Relaxed structures: In2S2Se

In In2S2Se, one S atom in 16 was replaced by P or Po. All runs used one cell of 40 atoms, in which the atoms and the lattice relaxed.

In2S2Se (I41md), relaxed in HSE06:
{"group": "I4_1md", "cell": {"a": 7.43, "c": 11.49}, "sites": [["In", "8b", 0, 0.2328, 0], ["S", "8b", 0, 0.2562, 0.215], ["Se", "4a", 0, 0, 0.6143]]}

In2S2Se (I41md), relaxed in r2SCAN+D4:
{"group": "I4_1md", "cell": {"a": 7.345, "c": 11.3}, "sites": [["In", "8b", 0, 0.2336, 0.9998], ["S", "8b", 0, 0.2509, 0.2183], ["Se", "4a", 0, 0, 0.6082]]}

P substituting for S in In2S2Se (I41md), 1 in 16, spin-polarized, relaxed in HSE06:
40
Lattice="-7.5064 -7.386 -0.0386 -7.5064 7.386 0.0386 0 -7.4459 -11.5986" pbc="T T T"
In -7.506 -5.802 -11.534
Se -11.194 -3.701 -10.224
Se -3.819 -3.701 -10.224
P -7.506 -12.904 -9.171
S -7.506 -9.549 -9.235
S -7.506 -5.57 -9.062
S -7.506 -1.929 -9.12
In -9.225 -3.743 -8.664
In -5.788 -3.743 -8.664
In -13.156 -3.851 -8.647
In -1.857 -3.851 -8.647
Se -11.313 -7.302 -7.372
Se -3.699 -7.302 -7.372
S -9.399 -3.68 -6.194
S -5.614 -3.68 -6.194
S -13.032 -3.629 -6.184
S -1.981 -3.629 -6.184
In -11.193 -1.928 -5.813
In -3.82 -1.928 -5.813
In -11.244 -5.368 -5.748
In -3.769 -5.368 -5.748
Se -7.506 -7.43 -4.504
Se -7.506 0.091 -4.394
S -11.226 -5.579 -3.288
S -3.787 -5.579 -3.288
S -11.221 -1.79 -3.338
S -3.791 -1.79 -3.338
In -13.012 -0.039 -2.917
In -9.519 0.032 -2.86
In -5.494 0.032 -2.86
In -2.001 -0.039 -2.917
Se -7.506 -3.77 -1.707
Se -7.506 3.602 -1.529
S -13.193 -0.067 -0.456
S -1.82 -0.067 -0.456
S -9.321 -0.071 -0.39
S -5.691 -0.071 -0.39
In -7.506 -5.711 -0.076
In -7.506 -1.826 -0.109
In -7.506 5.612 -0.007

P substituting for S in In2S2Se (I41md), 1 in 16, spin-polarized, relaxed in PBEsol:
40
Lattice="-7.4051 -7.2601 -0.038 -7.4051 7.2601 0.038 0 -7.3189 -11.4406" pbc="T T T"
In -7.405 -12.967 -11.454
In -7.405 -5.739 -11.357
Se -11.045 -3.669 -10.146
Se -3.765 -3.669 -10.146
S -7.405 -9.411 -9.104
P -7.405 -12.852 -8.954
S -7.405 -1.857 -8.987
S -7.405 -5.533 -8.887
In -12.984 -3.872 -8.539
In -1.826 -3.872 -8.539
In -9.112 -3.69 -8.541
In -5.698 -3.69 -8.541
Se -11.173 -7.095 -7.345
Se -3.637 -7.095 -7.345
S -9.226 -3.573 -6.077
S -5.584 -3.573 -6.077
S -12.901 -3.515 -6.086
S -1.91 -3.515 -6.086
In -11.042 -1.834 -5.77
In -3.768 -1.834 -5.77
In -11.099 -5.229 -5.641
In -3.711 -5.229 -5.641
Se -7.405 -7.27 -4.506
Se -7.405 0.166 -4.385
S -11.067 -1.771 -3.296
S -3.744 -1.771 -3.296
S -11.068 -5.401 -3.184
S -3.742 -5.401 -3.184
In -12.845 -0.011 -2.877
In -1.965 -0.011 -2.877
In -9.387 0.064 -2.815
In -5.424 0.064 -2.815
Se -7.405 -3.786 -1.739
Se -7.405 3.48 -1.579
S -12.968 -0.105 -0.42
S -1.843 -0.105 -0.42
S -9.24 -0.112 -0.348
S -5.57 -0.112 -0.348
In -7.405 -1.852 -0.133
In -7.405 5.47 -0.035

P substituting for S in In2S2Se (I41md), 1 in 16, spin-polarized, relaxed in r2SCAN:
40
Lattice="-7.471 -7.3527 -0.0397 -7.471 7.3527 0.0397 0 -7.4143 -11.5338" pbc="T T T"
In -7.471 -5.78 -11.468
Se -11.143 -3.686 -10.199
Se -3.799 -3.686 -10.199
S -7.471 -9.493 -9.169
P -7.471 -12.901 -9.089
S -7.471 -1.9 -9.057
S -7.471 -5.573 -8.991
In -13.098 -3.854 -8.604
In -1.844 -3.854 -8.604
In -9.185 -3.73 -8.618
In -5.757 -3.73 -8.618
Se -11.257 -7.257 -7.364
Se -3.685 -7.257 -7.364
S -9.334 -3.655 -6.144
S -5.609 -3.655 -6.144
S -12.996 -3.604 -6.136
S -1.946 -3.604 -6.136
In -11.143 -1.907 -5.788
In -3.799 -1.907 -5.788
In -11.195 -5.338 -5.711
In -3.747 -5.338 -5.711
Se -7.471 -7.383 -4.516
Se -7.471 0.089 -4.4
S -11.171 -1.796 -3.308
S -3.772 -1.796 -3.308
S -11.175 -5.526 -3.246
S -3.767 -5.526 -3.246
In -12.956 -0.031 -2.903
In -1.986 -0.031 -2.903
In -9.47 0.036 -2.843
In -5.472 0.036 -2.843
Se -7.471 -3.767 -1.725
Se -7.471 3.576 -1.555
S -13.107 -0.075 -0.438
S -9.3 -0.078 -0.367
S -5.642 -0.078 -0.367
S -1.836 -0.075 -0.438
In -7.471 -5.692 -0.061
In -7.471 -1.828 -0.111
In -7.471 5.575 -0.015

P substituting for S in In2S2Se (I41md), 1 in 16, spin-polarized, relaxed in r2SCAN+D4:
40
Lattice="-7.4118 -7.2882 -0.0379 -7.4118 7.2882 0.0379 0 -7.3472 -11.414" pbc="T T T"
In -7.412 -5.725 -11.347
Se -11.054 -3.653 -10.135
Se -3.769 -3.653 -10.135
S -7.412 -9.394 -9.055
P -7.412 -12.819 -8.969
S -7.412 -5.539 -8.877
S -7.412 -1.862 -8.944
In -12.99 -3.827 -8.519
In -1.834 -3.827 -8.519
In -9.119 -3.696 -8.527
In -5.704 -3.696 -8.527
Se -11.17 -7.188 -7.327
Se -3.653 -7.188 -7.327
S -12.912 -3.566 -6.057
S -9.241 -3.624 -6.06
S -5.583 -3.624 -6.06
S -1.912 -3.566 -6.057
In -11.109 -5.292 -5.65
In -3.714 -5.292 -5.65
In -11.053 -1.884 -5.73
In -3.771 -1.884 -5.73
Se -7.412 -7.328 -4.504
Se -7.412 0.101 -4.389
S -11.078 -1.8 -3.258
S -3.745 -1.8 -3.258
S -11.083 -5.455 -3.192
S -3.741 -5.455 -3.192
In -12.856 -0.034 -2.873
In -1.967 -0.034 -2.873
In -9.393 0.041 -2.813
In -5.431 0.041 -2.813
Se -7.412 -3.734 -1.744
Se -7.412 3.544 -1.575
S -12.985 -0.073 -0.414
S -1.839 -0.073 -0.414
S -9.247 -0.078 -0.344
S -5.577 -0.078 -0.344
In -7.412 -5.633 -0.054
In -7.412 -1.816 -0.111
In -7.412 5.525 -0.014

Po substituting for S in In2S2Se (I41md), 1 in 16, relaxed in HSE06:
40
Lattice="-7.4756 -7.4661 -0.0722 -7.4756 7.4661 0.0722 0 -7.5774 -11.6569" pbc="T T T"
In -7.476 -5.923 -11.606
Se -11.201 -3.75 -10.267
Se -3.75 -3.75 -10.267
S -7.476 -9.518 -9.242
S -7.476 -2.109 -9.227
S -7.476 -5.705 -9.13
In -9.257 -11.262 -8.745
In -5.694 -11.262 -8.745
In -9.211 -3.888 -8.736
In -5.74 -3.888 -8.736
Po -7.476 1.394 -8.728
Se -11.348 -7.377 -7.394
Se -3.603 -7.377 -7.394
S -9.363 -3.766 -6.261
S -5.589 -3.766 -6.261
S -12.972 -3.612 -6.195
S -1.979 -3.612 -6.195
In -11.24 -5.413 -5.796
In -3.712 -5.413 -5.796
In -11.097 -1.957 -5.837
In -3.854 -1.957 -5.837
Se -7.476 -7.536 -4.589
Se -7.476 0.105 -4.424
S -11.148 -1.805 -3.363
S -3.804 -1.805 -3.363
S -11.175 -5.658 -3.337
S -3.776 -5.658 -3.337
In -12.953 -0.059 -2.966
In -1.998 -0.059 -2.966
In -9.477 0.038 -2.876
In -5.474 0.038 -2.876
Se -7.476 -3.815 -1.597
Se -7.476 3.605 -1.555
S -13.141 -0.109 -0.502
S -1.81 -0.109 -0.502
S -9.286 -0.064 -0.408
S -5.665 -0.064 -0.408
In -7.476 -5.839 -0.075
In -7.476 -1.815 -0.057
In -7.476 5.629 -0.05

Po substituting for S in In2S2Se (I41md), 1 in 16, relaxed in PBEsol:
40
Lattice="-7.3752 -7.3733 -0.072 -7.3752 7.3733 0.072 0 -7.4845 -11.4962" pbc="T T T"
In -7.375 -13.274 -11.542
In -7.375 -5.869 -11.436
Se -11.051 -3.707 -10.191
Se -3.699 -3.707 -10.191
S -7.375 -9.365 -9.101
S -7.375 -2.07 -9.075
S -7.375 -5.699 -8.963
In -9.134 -11.134 -8.632
In -5.617 -11.134 -8.632
In -9.099 -3.867 -8.617
In -5.652 -3.867 -8.617
Po -7.375 1.321 -8.543
Se -11.288 -7.252 -7.346
Se -3.462 -7.252 -7.346
S -9.196 -3.733 -6.145
S -5.555 -3.733 -6.145
S -12.839 -3.513 -6.086
S -1.911 -3.513 -6.086
In -10.918 -1.908 -5.769
In -3.832 -1.908 -5.769
In -11.121 -5.326 -5.705
In -3.629 -5.326 -5.705
Se -7.375 -7.454 -4.585
Se -7.375 0.164 -4.432
S -10.981 -1.807 -3.296
S -3.77 -1.807 -3.296
S -11.016 -5.531 -3.248
S -3.734 -5.531 -3.248
In -12.783 -0.056 -2.928
In -1.967 -0.056 -2.928
In -9.34 0.065 -2.838
In -5.41 0.065 -2.838
Se -7.375 -3.809 -1.626
Se -7.375 3.527 -1.594
S -12.922 -0.132 -0.464
S -1.828 -0.132 -0.464
S -9.202 -0.084 -0.374
S -5.548 -0.084 -0.374
In -7.375 -1.822 -0.073
In -7.375 5.527 -0.058

Po substituting for S in In2S2Se (I41md), 1 in 16, relaxed in r2SCAN:
40
Lattice="-7.4437 -7.4511 -0.0701 -7.4437 7.4511 0.0701 0 -7.5597 -11.5887" pbc="T T T"
In -7.444 -5.905 -11.544
Se -11.153 -3.731 -10.24
Se -3.735 -3.731 -10.24
S -7.444 -9.471 -9.175
S -7.444 -2.098 -9.159
S -7.444 -5.717 -9.06
In -9.217 -11.236 -8.699
In -5.67 -11.236 -8.699
In -9.178 -3.888 -8.689
In -5.71 -3.888 -8.689
Po -7.444 1.379 -8.658
Se -11.285 -7.362 -7.376
Se -3.602 -7.362 -7.376
S -9.304 -3.762 -6.208
S -5.583 -3.762 -6.208
S -12.936 -3.597 -6.142
S -1.951 -3.597 -6.142
In -11.198 -5.403 -5.762
In -3.69 -5.403 -5.762
In -11.046 -1.95 -5.804
In -3.841 -1.95 -5.804
Se -7.444 -7.517 -4.593
Se -7.444 0.096 -4.431
S -11.128 -5.624 -3.296
S -3.759 -5.624 -3.296
S -11.098 -1.819 -3.323
S -3.789 -1.819 -3.323
In -12.9 -0.056 -2.952
In -1.987 -0.056 -2.952
In -9.433 0.042 -2.86
In -5.454 0.042 -2.86
Se -7.444 -3.806 -1.613
Se -7.444 3.596 -1.58
S -13.068 -0.111 -0.482
S -1.819 -0.111 -0.482
S -9.27 -0.061 -0.388
S -5.617 -0.061 -0.388
In -7.444 -5.824 -0.072
In -7.444 -1.812 -0.062
In -7.444 5.609 -0.054

Po substituting for S in In2S2Se (I41md), 1 in 16, relaxed in r2SCAN+D4:
40
Lattice="-7.389 -7.397 -0.0699 -7.389 7.397 0.0699 0 -7.5057 -11.462" pbc="T T T"
In -7.389 -5.867 -11.408
Se -11.073 -3.72 -10.168
Se -3.705 -3.72 -10.168
S -7.389 -9.384 -9.058
S -7.389 -2.083 -9.049
S -7.389 -5.706 -8.933
In -9.149 -11.159 -8.608
In -5.629 -11.159 -8.608
In -9.116 -3.874 -8.594
In -5.662 -3.874 -8.594
Po -7.389 1.345 -8.532
Se -11.175 -7.295 -7.331
Se -3.603 -7.295 -7.331
S -9.218 -3.723 -6.122
S -5.561 -3.723 -6.122
S -12.862 -3.565 -6.059
S -1.916 -3.565 -6.059
In -11.114 -5.356 -5.694
In -3.664 -5.356 -5.694
In -10.968 -1.924 -5.746
In -3.81 -1.924 -5.746
Se -7.389 -7.456 -4.582
Se -7.389 0.108 -4.416
S -11.014 -1.815 -3.273
S -3.764 -1.815 -3.273
S -11.042 -5.558 -3.236
S -3.736 -5.558 -3.236
In -12.81 -0.052 -2.923
In -1.968 -0.052 -2.923
In -9.362 0.052 -2.827
In -5.416 0.052 -2.827
Se -7.389 -3.794 -1.633
Se -7.389 3.557 -1.6
S -12.952 -0.117 -0.461
S -1.826 -0.117 -0.461
S -9.215 -0.067 -0.362
S -5.563 -0.067 -0.362
In -7.389 -5.788 -0.06
In -7.389 -1.81 -0.065
In -7.389 5.56 -0.062
